Relaxed surfaces of In7As6Te2Na (P-4m2)

Miller indices refer to the conventional cell with roughly a = 4.3 Å, c = 26.1 Å. A slab's termination, or an adsorbate's site, needn't be the most stable one. Unless it was free, the lattice is the bulk crystal's, which may come from another functional.

A (001) slab (6 As, 7 In, 1 Na and 2 Te atoms), relaxed in r2SCAN with the first 10 atoms held:
16
Lattice="4.3578 0 0 0 4.3578 0 0 0 38.5723" pbc="T T F"
In 0 0 12.174
As 0 2.179 13.686
In 2.179 2.179 15.198
As 2.179 0 16.711
In 0 0 18.223
As 0 2.179 19.736
In 2.179 2.179 21.248
As 2.179 0 22.76
In 0 0 24.272
As 0 2.179 25.784
Te 0 2.179 7.401
In 2.179 2.179 9.136
As 2.179 0 10.681
In 2.179 2.179 27.277
Te 2.179 0 29.067
Na 0 0 31.086
